Relaxed structures from a DFT study of an adlayer of N(CH3)2 on Al-terminated Al3Ta(110)

They can include metastable forms and reference structures, such as a clean host or a free molecule. Learned potentials proposed many of the starting structures, and made any amorphous part.

A slab (Al66C12H36N6Ta18), relaxed in rev-vdW-DF2 with the first 48 atoms held:
138
Lattice="10.8783 0 0 -2.7196 12.8247 0 0 0 25" pbc="T T F"
Al 1.36 2.138 6
Al 4.079 2.138 6
Al 6.799 2.138 6
Al 9.518 2.138 6
Al -1.36 6.412 6
Al 1.36 6.412 6
Al 4.079 6.412 6
Al 6.799 6.412 6
Al -1.36 10.687 6
Al 1.36 10.687 6
Al 4.079 10.687 6
Al 6.799 10.687 6
Al 0 0 7.36
Ta 2.72 0 7.36
Al 5.439 0 7.36
Ta 8.159 0 7.36
Ta 0 4.275 7.36
Al 2.72 4.275 7.36
Ta 5.439 4.275 7.36
Al 8.159 4.275 7.36
Al 0 8.55 7.36
Ta 2.72 8.55 7.36
Al 5.439 8.55 7.36
Ta 8.159 8.55 7.36
Al 1.36 2.138 8.72
Al 4.079 2.138 8.72
Al 6.799 2.138 8.72
Al 9.518 2.138 8.72
Al -1.36 6.412 8.72
Al 1.36 6.412 8.72
Al 4.079 6.412 8.72
Al 6.799 6.412 8.72
Al -1.36 10.687 8.72
Al 1.36 10.687 8.72
Al 4.079 10.687 8.72
Al 6.799 10.687 8.72
Ta 0 0 10.079
Al 2.72 0 10.079
Ta 5.439 0 10.079
Al 8.159 0 10.079
Al 0 4.275 10.079
Ta 2.72 4.275 10.079
Al 5.439 4.275 10.079
Ta 8.159 4.275 10.079
Ta 0 8.55 10.079
Al 2.72 8.55 10.079
Ta 5.439 8.55 10.079
Al 8.159 8.55 10.079
Al 1.373 2.139 11.436
Al 4.077 2.145 11.443
Al 6.812 2.145 11.439
Al 9.523 2.143 11.43
Al -1.355 6.429 11.437
Al 1.346 6.434 11.438
Al 4.087 6.416 11.44
Al 6.793 6.417 11.435
Al 1.366 10.695 11.425
Al 4.066 10.692 11.42
Al 6.8 10.688 11.369
Al -1.369 10.696 11.49
Ta 5.452 4.243 12.745
Ta 0.008 4.271 12.722
Ta 2.714 8.535 12.731
Ta 0.018 12.784 12.743
Ta 5.448 12.794 12.717
Ta 8.141 8.547 12.761
Al 5.451 0.024 12.941
Al 5.419 8.539 12.912
Al 2.728 4.31 12.953
Al 8.168 4.286 12.964
Al -0.01 8.629 12.95
Al -2.697 12.812 13.065
Al 6.769 10.673 13.94
Al 1.364 2.183 14.126
Al 9.548 2.179 14.122
Al 6.801 6.433 14.142
Al -1.356 6.458 14.143
Al 1.396 10.73 14.147
Al 4.071 10.692 14.117
Al 6.85 2.115 14.175
Al 4.081 2.154 14.155
Al 1.354 6.45 14.151
Al 4.103 6.454 14.176
Al -1.419 10.702 14.403
N 2.698 2.287 15.633
N -0.013 6.601 15.642
N 8.249 2.193 15.666
N 5.495 6.59 15.668
N 2.774 10.858 15.669
H 0.081 8.71 15.81
H 5.523 8.706 15.83
H 5.57 0.15 15.864
H 8.43 0.09 15.907
H 2.613 0.194 15.871
H 2.756 4.391 15.924
H 8.128 4.288 15.974
H -0.032 4.519 16.032
H 2.811 8.766 16.025
H 5.462 4.508 16.055
H 7.163 10.329 16.286
N -1.639 10.745 16.268
C -0.068 7.829 16.445
C 8.488 1.006 16.512
C 2.571 1.097 16.491
C 2.715 3.462 16.513
C 5.629 7.817 16.468
C 2.866 12.072 16.495
C 8.202 3.359 16.559
C -0.043 5.47 16.584
C 5.503 5.457 16.61
C 2.84 9.708 16.593
H 0.382 11.07 16.724
H -1.052 7.931 16.938
H 1.603 1.106 17.029
H 9.495 1.057 16.973
H 6.622 7.856 16.951
C 8.001 10.531 16.977
H 1.81 3.481 17.145
H 3.802 12.061 17.076
H 3.381 1.072 17.244
H 7.329 3.291 17.233
H 3.592 3.425 17.183
H 9.109 3.405 17.186
H -0.952 5.518 17.21
H 6.419 5.477 17.227
H 0.715 7.811 17.224
H 3.773 9.751 17.181
C -0.579 10.909 17.232
H 2.031 12.13 17.213
H 7.746 0.958 17.329
H 0.831 5.512 17.26
H 4.636 5.519 17.293
H 4.859 7.848 17.258
H 1.997 9.728 17.305
H 7.713 11.415 17.59
H 8.061 9.664 17.674
H -0.47 10.016 17.887
H -0.754 11.768 17.916

A slab (Al66C12H36N6Ta18), relaxed in rev-vdW-DF2 with the first 48 atoms held:
138
Lattice="10.8783 0 0 -2.7196 12.8247 0 0 0 25" pbc="T T F"
Al 1.36 2.138 6
Al 4.079 2.138 6
Al 6.799 2.138 6
Al 9.518 2.138 6
Al -1.36 6.412 6
Al 1.36 6.412 6
Al 4.079 6.412 6
Al 6.799 6.412 6
Al -1.36 10.687 6
Al 1.36 10.687 6
Al 4.079 10.687 6
Al 6.799 10.687 6
Al 0 0 7.36
Ta 2.72 0 7.36
Al 5.439 0 7.36
Ta 8.159 0 7.36
Ta 0 4.275 7.36
Al 2.72 4.275 7.36
Ta 5.439 4.275 7.36
Al 8.159 4.275 7.36
Al 0 8.55 7.36
Ta 2.72 8.55 7.36
Al 5.439 8.55 7.36
Ta 8.159 8.55 7.36
Al 1.36 2.138 8.72
Al 4.079 2.138 8.72
Al 6.799 2.138 8.72
Al 9.518 2.138 8.72
Al -1.36 6.412 8.72
Al 1.36 6.412 8.72
Al 4.079 6.412 8.72
Al 6.799 6.412 8.72
Al -1.36 10.687 8.72
Al 1.36 10.687 8.72
Al 4.079 10.687 8.72
Al 6.799 10.687 8.72
Ta 0 0 10.079
Al 2.72 0 10.079
Ta 5.439 0 10.079
Al 8.159 0 10.079
Al 0 4.275 10.079
Ta 2.72 4.275 10.079
Al 5.439 4.275 10.079
Ta 8.159 4.275 10.079
Ta 0 8.55 10.079
Al 2.72 8.55 10.079
Ta 5.439 8.55 10.079
Al 8.159 8.55 10.079
Al 1.38 2.147 11.43
Al 9.519 2.141 11.379
Al 4.076 2.151 11.422
Al -1.356 6.413 11.421
Al 1.349 6.422 11.426
Al 6.796 6.408 11.38
Al -1.368 10.696 11.439
Al 1.371 10.698 11.447
Al 4.069 10.694 11.442
Al 6.796 10.691 11.434
Al 6.803 2.147 11.466
Al 4.082 6.418 11.5
Ta 0.001 4.247 12.722
Ta 2.692 8.513 12.747
Ta 8.144 8.528 12.723
Ta 0.006 12.805 12.734
Ta 8.166 0.016 12.758
Ta 5.441 4.256 12.76
Al 5.442 0.066 12.949
Al -2.7 12.814 12.913
Al 8.168 4.246 12.981
Al 2.718 4.357 12.959
Al -0.019 8.572 12.964
Al 5.412 8.534 13.07
Al 9.556 2.12 13.978
Al 6.806 6.386 13.958
Al 1.382 2.14 14.133
Al 4.061 2.206 14.13
Al 9.488 6.427 14.107
Al 4.087 10.733 14.137
Al 6.776 10.736 14.131
Al 1.289 6.423 14.16
Al -1.399 10.691 14.184
Al 1.358 10.725 14.162
Al 6.831 2.175 14.299
Al 4.111 6.444 14.421
N 2.72 2.291 15.642
N 2.751 10.833 15.627
N -0.124 6.5 15.668
N 8.077 10.834 15.662
H 2.601 4.396 15.809
H -0.005 0.122 15.886
H 5.516 0.117 15.935
H -0.191 4.391 15.923
H -0.155 8.607 15.936
H 2.731 8.729 15.868
H 2.775 0.202 16.018
H 7.941 8.74 15.971
N 7.068 2.377 16.131
H 5.874 4.105 16.223
N 4.29 6.543 16.287
H 6.411 6.598 16.348
H 8.295 0.7 16.403
C 2.714 3.515 16.454
C -0.301 5.305 16.524
C -0.208 7.685 16.536
C 2.812 9.634 16.484
C 2.832 12.007 16.51
C 8.053 12.041 16.503
C 2.764 1.15 16.576
C 7.9 9.671 16.554
H 2.233 6.483 16.713
C 6.546 3.511 16.86
C 7.938 1.577 16.961
H 3.658 3.62 17.014
H 9.569 5.304 16.981
C 5.529 6.732 17.004
H 3.772 9.597 17.033
H -1.158 7.681 17.095
H 6.919 9.724 17.063
H 3.777 11.988 17.079
H 7.103 12.104 17.063
H 1.884 1.17 17.243
H 3.667 1.211 17.209
H 1.879 3.492 17.176
H 7.359 4.181 17.216
C 3.2 6.551 17.232
H 1.994 9.651 17.227
H -2 12.014 17.236
H 2 11.998 17.235
H 8.829 2.15 17.31
H 0.44 5.297 17.342
H 0.614 7.696 17.273
H 8.684 9.656 17.332
H 5.609 7.752 17.442
H 5.984 3.191 17.766
H 5.637 6.012 17.844
H 7.418 1.222 17.877
H 3.259 5.699 17.945
H 3.183 7.47 17.858

A slab (Al66C14H42N7Ta18), relaxed in rev-vdW-DF2 with the first 48 atoms held:
147
Lattice="10.8783 0 0 -2.7196 12.8247 0 0 0 25" pbc="T T F"
Al 1.36 2.138 6
Al 4.079 2.138 6
Al 6.799 2.138 6
Al 9.518 2.138 6
Al -1.36 6.412 6
Al 1.36 6.412 6
Al 4.079 6.412 6
Al 6.799 6.412 6
Al -1.36 10.687 6
Al 1.36 10.687 6
Al 4.079 10.687 6
Al 6.799 10.687 6
Al 0 0 7.36
Ta 2.72 0 7.36
Al 5.439 0 7.36
Ta 8.159 0 7.36
Ta 0 4.275 7.36
Al 2.72 4.275 7.36
Ta 5.439 4.275 7.36
Al 8.159 4.275 7.36
Al 0 8.55 7.36
Ta 2.72 8.55 7.36
Al 5.439 8.55 7.36
Ta 8.159 8.55 7.36
Al 1.36 2.138 8.72
Al 4.079 2.138 8.72
Al 6.799 2.138 8.72
Al 9.518 2.138 8.72
Al -1.36 6.412 8.72
Al 1.36 6.412 8.72
Al 4.079 6.412 8.72
Al 6.799 6.412 8.72
Al -1.36 10.687 8.72
Al 1.36 10.687 8.72
Al 4.079 10.687 8.72
Al 6.799 10.687 8.72
Ta 0 0 10.079
Al 2.72 0 10.079
Ta 5.439 0 10.079
Al 8.159 0 10.079
Al 0 4.275 10.079
Ta 2.72 4.275 10.079
Al 5.439 4.275 10.079
Ta 8.159 4.275 10.079
Ta 0 8.55 10.079
Al 2.72 8.55 10.079
Ta 5.439 8.55 10.079
Al 8.159 8.55 10.079
Al 1.381 2.148 11.409
Al 9.516 2.129 11.366
Al 4.082 2.157 11.429
Al -1.361 6.413 11.416
Al 1.345 6.426 11.423
Al 6.793 6.409 11.383
Al -1.376 10.695 11.423
Al 1.379 10.7 11.43
Al 6.801 2.136 11.496
Al 4.08 6.419 11.486
Al 4.078 10.689 11.508
Al 6.785 10.683 11.497
Ta 2.731 0.009 12.712
Ta -0.001 4.24 12.699
Ta 8.141 8.536 12.736
Ta 8.177 0.007 12.752
Ta 5.443 4.272 12.764
Ta 2.692 8.508 12.761
Al 2.709 4.356 12.913
Al -2.703 12.817 12.91
Al 5.462 0.075 12.984
Al 8.168 4.231 12.997
Al 5.412 8.517 12.968
Al -0.021 8.552 12.982
Al 9.555 2.115 13.94
Al 6.817 6.383 13.97
Al 1.383 2.162 14.086
Al 4.061 2.253 14.139
Al 9.476 6.416 14.089
Al -1.334 10.713 14.111
Al 1.316 10.722 14.088
Al 1.27 6.402 14.152
Al 6.868 2.162 14.398
Al 4.095 6.364 14.393
Al 4.018 10.669 14.37
Al 6.836 10.738 14.355
N 2.649 2.458 15.617
H 0.47 0.246 15.743
H 2.327 4.548 15.716
N -0.159 6.377 15.658
N 5.447 10.358 15.715
N 2.464 10.908 15.69
N 8.373 10.973 15.689
H 5.021 0.19 15.848
H -0.262 4.263 15.854
H 6.191 8.366 15.853
H -0.174 8.457 15.993
H 2.354 8.829 16.031
H 2.725 0.427 16.095
H 8.32 8.915 16.166
H 9.146 1.558 16.317
N 7.13 2.203 16.253
H 6.165 5.394 16.335
N 4.234 6.254 16.258
H 5.184 12.388 16.276
C 2.54 3.702 16.379
H 4.526 8.546 16.386
C 5.499 9.04 16.381
C -2.326 12.22 16.435
C -0.414 5.165 16.462
C 2.25 12.121 16.484
C 2.685 1.386 16.614
C -0.271 7.524 16.562
C 2.259 9.767 16.595
H 5.204 2.925 16.662
H 2.265 6.854 16.664
C 8.481 9.879 16.665
C 5.34 11.407 16.747
H 9.418 5.164 16.83
H 3.474 3.918 16.917
C 8.357 1.963 16.977
C 5.418 5.87 16.994
H 1.249 9.816 17.046
H 1.258 12.065 16.96
H -1.402 12.153 17.03
H 1.726 3.61 17.117
H -1.251 7.513 17.07
H -1.394 9.885 17.132
H 7.729 12.421 17.135
C 6.101 2.576 17.193
C 3.194 6.605 17.194
H 1.785 1.431 17.253
H 3.562 1.49 17.274
H 0.253 5.137 17.34
H 0.505 7.497 17.348
H 2.988 12.234 17.291
H 8.753 2.891 17.443
H 5.85 9.146 17.418
H 2.985 9.771 17.426
H 4.502 11.194 17.424
H 6.24 11.439 17.375
H 5.906 6.731 17.502
H 7.749 9.995 17.48
H 8.217 1.231 17.804
H 5.17 5.145 17.795
H 3.461 7.47 17.841
H 5.812 1.727 17.854
H 6.432 3.393 17.866
H 2.97 5.769 17.892

A slab (Al66C14H42N7Ta18), relaxed in rev-vdW-DF2 with the first 48 atoms held:
147
Lattice="10.8783 0 0 -2.7196 12.8247 0 0 0 25" pbc="T T F"
Al 1.36 2.138 6
Al 4.079 2.138 6
Al 6.799 2.138 6
Al 9.518 2.138 6
Al -1.36 6.412 6
Al 1.36 6.412 6
Al 4.079 6.412 6
Al 6.799 6.412 6
Al -1.36 10.687 6
Al 1.36 10.687 6
Al 4.079 10.687 6
Al 6.799 10.687 6
Al 0 0 7.36
Ta 2.72 0 7.36
Al 5.439 0 7.36
Ta 8.159 0 7.36
Ta 0 4.275 7.36
Al 2.72 4.275 7.36
Ta 5.439 4.275 7.36
Al 8.159 4.275 7.36
Al 0 8.55 7.36
Ta 2.72 8.55 7.36
Al 5.439 8.55 7.36
Ta 8.159 8.55 7.36
Al 1.36 2.138 8.72
Al 4.079 2.138 8.72
Al 6.799 2.138 8.72
Al 9.518 2.138 8.72
Al -1.36 6.412 8.72
Al 1.36 6.412 8.72
Al 4.079 6.412 8.72
Al 6.799 6.412 8.72
Al -1.36 10.687 8.72
Al 1.36 10.687 8.72
Al 4.079 10.687 8.72
Al 6.799 10.687 8.72
Ta 0 0 10.079
Al 2.72 0 10.079
Ta 5.439 0 10.079
Al 8.159 0 10.079
Al 0 4.275 10.079
Ta 2.72 4.275 10.079
Al 5.439 4.275 10.079
Ta 8.159 4.275 10.079
Ta 0 8.55 10.079
Al 2.72 8.55 10.079
Ta 5.439 8.55 10.079
Al 8.159 8.55 10.079
Al 1.36 2.142 11.431
Al 4.064 2.139 11.436
Al 6.801 2.139 11.431
Al 9.511 2.147 11.426
Al -1.36 6.42 11.362
Al 4.092 6.422 11.418
Al 6.787 6.425 11.418
Al 4.069 10.69 11.431
Al 6.818 10.696 11.431
Al 1.357 6.42 11.475
Al -1.353 10.686 11.499
Al 1.37 10.683 11.506
Ta 5.434 4.249 12.709
Ta -0.024 4.29 12.744
Ta 8.167 8.535 12.741
Ta 5.442 12.821 12.723
Ta 2.743 8.504 12.754
Ta -0.004 12.793 12.759
Al 2.723 4.346 12.911
Al 8.132 4.279 12.881
Al 0.024 8.52 12.942
Al 0.015 0.025 12.976
Al 5.454 8.567 12.974
Al 2.706 12.818 12.991
Al 9.492 6.397 13.933
Al 4.062 2.13 14.132
Al 6.807 2.213 14.147
Al 9.495 2.179 14.119
Al 1.331 2.267 14.106
Al 4.137 6.428 14.131
Al 6.803 6.393 14.105
Al 4.109 10.712 14.104
Al 6.783 10.723 14.119
Al 1.354 6.347 14.38
Al 1.404 10.564 14.411
Al -1.382 10.712 14.407
N 2.686 2.374 15.584
N 8.193 2.458 15.633
N 5.519 6.439 15.662
H -0.684 8.145 15.662
N 2.953 10.85 15.726
N 7.939 10.964 15.723
H 10.464 0.248 15.839
H 3.112 4.428 15.803
H 8.283 4.58 15.763
N -0.029 10.165 15.788
H 5.73 0.135 15.945
H 2.171 0.379 15.912
H 5.64 8.527 15.913
H 5.58 4.34 15.984
H 3.139 8.771 16.008
H 8.1 0.426 16.107
N 1.268 6.19 16.249
H 7.983 8.902 16.178
H -0.746 5.606 16.303
C 2.822 3.568 16.414
C 8.391 3.691 16.401
C -0.153 8.812 16.354
C 2.405 1.272 16.501
C 5.674 7.614 16.52
C 3.144 12.048 16.548
C 7.753 12.192 16.497
C 8.123 1.387 16.627
C 5.585 5.276 16.561
H 0.83 8.379 16.552
C 3.206 9.695 16.598
H 0.617 11.992 16.631
H 3.233 6.783 16.66
C 7.809 9.861 16.682
H 9.401 3.69 16.843
H 1.867 3.798 16.912
C 0.175 11.053 16.946
C 0.094 5.797 16.984
H 6.643 7.563 17.046
H 4.216 9.773 17.041
H 4.162 12.039 16.968
H 6.797 12.138 17.041
H 1.534 1.519 17.139
H 6.797 9.865 17.128
H 3.267 1.082 17.169
H 3.59 3.393 17.189
H 7.664 3.746 17.226
H 6.506 5.335 17.163
C 2.309 6.516 17.187
H 8.998 1.424 17.302
H 7.217 1.497 17.253
H 4.739 5.28 17.265
H 4.887 7.659 17.292
H -0.721 8.838 17.295
H -2.333 12.325 17.252
H 2.492 9.646 17.436
H 2.452 12.081 17.405
H 8.52 9.972 17.516
H -0.763 11.261 17.484
H 0.258 4.87 17.582
H -0.224 6.576 17.712
H 0.856 10.582 17.67
H 2.536 5.667 17.869
H 2.038 7.365 17.856

A slab (Al66C14H42N7Ta18), relaxed in rev-vdW-DF2 with the first 48 atoms held:
147
Lattice="10.8783 0 0 -2.7196 12.8247 0 0 0 25" pbc="T T F"
Al 1.36 2.138 6
Al 4.079 2.138 6
Al 6.799 2.138 6
Al 9.518 2.138 6
Al -1.36 6.412 6
Al 1.36 6.412 6
Al 4.079 6.412 6
Al 6.799 6.412 6
Al -1.36 10.687 6
Al 1.36 10.687 6
Al 4.079 10.687 6
Al 6.799 10.687 6
Al 0 0 7.36
Ta 2.72 0 7.36
Al 5.439 0 7.36
Ta 8.159 0 7.36
Ta 0 4.275 7.36
Al 2.72 4.275 7.36
Ta 5.439 4.275 7.36
Al 8.159 4.275 7.36
Al 0 8.55 7.36
Ta 2.72 8.55 7.36
Al 5.439 8.55 7.36
Ta 8.159 8.55 7.36
Al 1.36 2.138 8.72
Al 4.079 2.138 8.72
Al 6.799 2.138 8.72
Al 9.518 2.138 8.72
Al -1.36 6.412 8.72
Al 1.36 6.412 8.72
Al 4.079 6.412 8.72
Al 6.799 6.412 8.72
Al -1.36 10.687 8.72
Al 1.36 10.687 8.72
Al 4.079 10.687 8.72
Al 6.799 10.687 8.72
Ta 0 0 10.079
Al 2.72 0 10.079
Ta 5.439 0 10.079
Al 8.159 0 10.079
Al 0 4.275 10.079
Ta 2.72 4.275 10.079
Al 5.439 4.275 10.079
Ta 8.159 4.275 10.079
Ta 0 8.55 10.079
Al 2.72 8.55 10.079
Ta 5.439 8.55 10.079
Al 8.159 8.55 10.079
Al 1.374 2.133 11.421
Al 9.53 2.139 11.37
Al 4.075 2.15 11.428
Al 1.336 6.432 11.421
Al 4.093 6.415 11.428
Al 1.374 10.701 11.416
Al 4.074 10.7 11.421
Al 6.8 10.681 11.38
Al 6.81 2.15 11.474
Al 6.797 6.406 11.503
Al 9.502 6.418 11.501
Al -1.367 10.683 11.486
Ta 8.187 0.007 12.746
Ta 0.003 4.268 12.728
Ta 2.717 8.553 12.712
Ta 0.021 12.781 12.727
Ta 5.435 4.233 12.757
Ta 8.136 8.556 12.753
Al 5.446 0.069 12.914
Al 5.425 8.546 12.932
Al 8.148 4.249 12.966
Al 2.722 4.29 12.956
Al -0.02 8.618 12.963
Al -2.669 12.762 13.034
Al 9.582 2.128 13.946
Al 6.757 10.676 13.96
Al 1.359 2.151 14.088
Al 4.061 2.16 14.133
Al 1.416 6.43 14.094
Al 4.07 6.437 14.107
Al 1.374 10.729 14.115
Al 4.055 10.765 14.11
Al 6.868 2.049 14.378
Al 6.793 6.421 14.37
Al -1.275 6.464 14.354
Al -1.438 10.642 14.421
N 2.661 2.178 15.614
N 2.697 10.99 15.618
H 5.147 0.26 15.742
N 8.228 6.091 15.718
N 5.254 6.627 15.693
N 0.285 6.662 15.69
H 2.6 0.074 15.799
H 5.109 8.732 15.806
H 0.58 8.753 15.793
H 9.059 4.131 15.972
H 2.657 4.259 15.961
H 7.317 4.204 16.131
H 0.245 4.591 16.109
H 5.15 4.557 16.074
H 2.89 8.964 16.081
H 9.005 0.933 16.151
N 7.123 1.897 16.231
H 8.228 8.137 16.299
H 7.104 10.347 16.296
N -1.675 10.661 16.29
C 2.471 0.965 16.426
C 8.235 4.752 16.351
C 2.703 12.238 16.38
C 2.59 3.32 16.526
C 0.54 7.881 16.459
C 5.097 7.858 16.472
C 0.372 5.545 16.639
C 5.095 5.503 16.628
C 2.89 9.924 16.601
H 5.216 2.596 16.756
C 8.24 7.138 16.762
H 0.35 10.91 16.786
H 3.706 12.425 16.789
H 1.449 0.942 16.854
C 8.307 1.378 16.882
H 1.505 7.782 16.984
H 4.141 7.821 17.015
C 7.927 10.66 16.968
H 1.638 3.299 17.084
H 1.357 5.556 17.14
H 4.115 5.568 17.137
H 3.849 10.065 17.133
C 6.156 2.284 17.231
H 5.887 7.991 17.224
H -0.231 8.066 17.218
H 1.989 12.174 17.219
H 3.191 0.944 17.261
H 3.405 3.286 17.269
C -0.633 10.84 17.272
H 8.342 4.838 17.444
H 5.872 5.512 17.412
H -0.391 5.622 17.432
H 7.38 7.027 17.434
H 9.133 7.055 17.393
H 2.09 9.934 17.362
H 7.653 11.661 17.369
H 8.856 2.16 17.453
H 8.058 0.578 17.616
H 7.919 9.954 17.829
H 5.922 1.445 17.921
H 6.506 3.119 17.877
H -0.775 11.754 17.887
H -0.595 9.995 17.994

A slab (Al66C14H42N7Ta18), relaxed in rev-vdW-DF2 with the first 48 atoms held:
147
Lattice="10.8783 0 0 -2.7196 12.8247 0 0 0 25" pbc="T T F"
Al 1.36 2.138 6
Al 4.079 2.138 6
Al 6.799 2.138 6
Al 9.518 2.138 6
Al -1.36 6.412 6
Al 1.36 6.412 6
Al 4.079 6.412 6
Al 6.799 6.412 6
Al -1.36 10.687 6
Al 1.36 10.687 6
Al 4.079 10.687 6
Al 6.799 10.687 6
Al 0 0 7.36
Ta 2.72 0 7.36
Al 5.439 0 7.36
Ta 8.159 0 7.36
Ta 0 4.275 7.36
Al 2.72 4.275 7.36
Ta 5.439 4.275 7.36
Al 8.159 4.275 7.36
Al 0 8.55 7.36
Ta 2.72 8.55 7.36
Al 5.439 8.55 7.36
Ta 8.159 8.55 7.36
Al 1.36 2.138 8.72
Al 4.079 2.138 8.72
Al 6.799 2.138 8.72
Al 9.518 2.138 8.72
Al -1.36 6.412 8.72
Al 1.36 6.412 8.72
Al 4.079 6.412 8.72
Al 6.799 6.412 8.72
Al -1.36 10.687 8.72
Al 1.36 10.687 8.72
Al 4.079 10.687 8.72
Al 6.799 10.687 8.72
Ta 0 0 10.079
Al 2.72 0 10.079
Ta 5.439 0 10.079
Al 8.159 0 10.079
Al 0 4.275 10.079
Ta 2.72 4.275 10.079
Al 5.439 4.275 10.079
Ta 8.159 4.275 10.079
Ta 0 8.55 10.079
Al 2.72 8.55 10.079
Ta 5.439 8.55 10.079
Al 8.159 8.55 10.079
Al 4.081 2.15 11.435
Al 6.806 2.133 11.437
Al 9.515 2.135 11.426
Al 1.377 2.151 11.422
Al -1.348 6.423 11.417
Al 1.35 6.427 11.418
Al 6.797 6.418 11.363
Al -1.38 10.698 11.43
Al 1.371 10.689 11.43
Al 4.084 6.42 11.48
Al 4.071 10.683 11.507
Al 6.793 10.686 11.503
Ta 0.009 4.257 12.698
Ta 8.152 8.533 12.745
Ta 0.004 12.82 12.714
Ta 5.456 4.279 12.754
Ta 2.699 8.505 12.753
Ta 5.441 12.796 12.768
Al 2.721 4.345 12.921
Al 8.179 4.282 12.87
Al 5.417 8.524 12.948
Al 10.865 0.025 12.97
Al -0.013 8.566 12.979
Al 2.734 12.82 12.991
Al 6.822 6.393 13.934
Al 1.373 2.169 14.108
Al 4.075 2.211 14.132
Al 6.809 2.157 14.128
Al 9.524 2.25 14.123
Al 1.301 6.423 14.131
Al 9.513 6.393 14.103
Al -1.34 10.732 14.117
Al 1.337 10.712 14.101
Al 4.088 6.357 14.385
Al 4.053 10.568 14.422
Al 6.824 10.718 14.413
N 2.69 2.388 15.605
N 8.154 2.439 15.608
H 6.127 8.144 15.646
H 2.421 4.477 15.749
N -0.087 6.43 15.662
N 2.499 10.829 15.722
N 8.382 10.99 15.716
H 0.39 0.279 15.816
H 7.937 4.539 15.809
N 5.486 10.165 15.808
H 8.58 0.434 15.945
H -0.199 8.515 15.922
H 5.171 0.108 15.961
H -0.139 4.328 15.969
H 2.308 8.747 15.983
H 2.8 0.349 16.059
H 8.371 8.931 16.181
H 6.201 5.617 16.308
N 4.187 6.21 16.256
C 2.655 3.62 16.387
C 7.883 3.628 16.421
C 5.623 8.809 16.36
C 8.326 1.323 16.534
C -0.242 7.6 16.525
C -2.366 12.23 16.484
C 2.805 1.309 16.583
C -0.166 5.26 16.552
H 4.646 8.379 16.591
C 2.245 9.665 16.583
C 2.321 12.018 16.558
H 2.212 6.772 16.672
C 8.541 9.893 16.68
H 4.882 11.99 16.697
H 6.874 3.558 16.862
H 3.63 3.797 16.867
C 5.361 5.811 16.989
H -1.214 7.553 17.046
H 1.237 9.743 17.029
C 5.287 11.028 16.987
H 1.31 12.007 16.991
H 7.405 1.14 17.122
H -1.102 5.308 17.131
H -1.319 9.911 17.111
H -1.443 12.194 17.082
H 3.74 1.416 17.164
H 9.148 1.528 17.248
H 1.888 3.534 17.176
H 8.608 3.703 17.247
C 3.142 6.518 17.196
H 7.676 12.366 17.187
H 1.967 1.352 17.301
H 0.664 5.268 17.275
H 0.541 7.638 17.302
H 6.225 8.826 17.28
H 2.961 9.606 17.417
H 3.023 12.041 17.406
H 7.84 9.996 17.524
H 6.22 11.183 17.549
H 5.194 4.884 17.586
H 5.683 6.587 17.718
H 4.579 10.557 17.686
H 2.93 5.664 17.876
H 3.402 7.37 17.866
